Relaxed crystal structures

InSn4Bi (C2/m), relaxed in r2SCAN:
{"group": "C2/m", "cell": {"a": 8.954, "b": 5.446, "c": 7.004, "beta": 94.39}, "sites": [["In", "2a", 0, 0, 0], ["Sn", "4i", 0.33, 0, 0.3178], ["Sn", "4i", 0.3389, 0, 0.8726], ["Bi", "2c", 0, 0, 0.5]]}

LuCu4In (P63mc), relaxed in r2SCAN:
{"group": "P6_3mc", "cell": {"a": 5.019, "c": 8.241}, "sites": [["Lu", "2b", "1/3", "2/3", 0.0625], ["In", "2b", "1/3", "2/3", 0.4334], ["Cu", "2a", 0, 0, -0.0066], ["Cu", "6c", 0.8324, 0.1676, 0.2453]]}

CaCu4In (F-43m), relaxed in PBEsol:
{"group": "F-43m", "cell": {"a": 7.136}, "sites": [["Ca", "4a", 0, 0, 0], ["Cu", "16e", 0.6243, 0.6243, 0.6243], ["In", "4c", 0.25, 0.25, 0.25]]}

Mg4CuIn (C2/c), relaxed in r2SCAN:
{"group": "C2/c", "cell": {"a": 8.06, "b": 12.456, "c": 5.257, "beta": 109.62}, "sites": [["Mg", "8f", 0.1103, 0.1737, 0.0603], ["Mg", "8f", 0.2137, 0.4174, 0.3535], ["Cu", "4e", 0, 0.002, 0.25], ["In", "4e", 0, 0.6251, 0.25]]}

Mg4CuIn (I422), relaxed in r2SCAN:
{"group": "I422", "cell": {"a": 6.838, "c": 5.31}, "sites": [["Mg", "8j", 0.1585, 0.6585, 0.25], ["Cu", "2a", 0, 0, 0], ["In", "2b", 0, 0, 0.5]]}
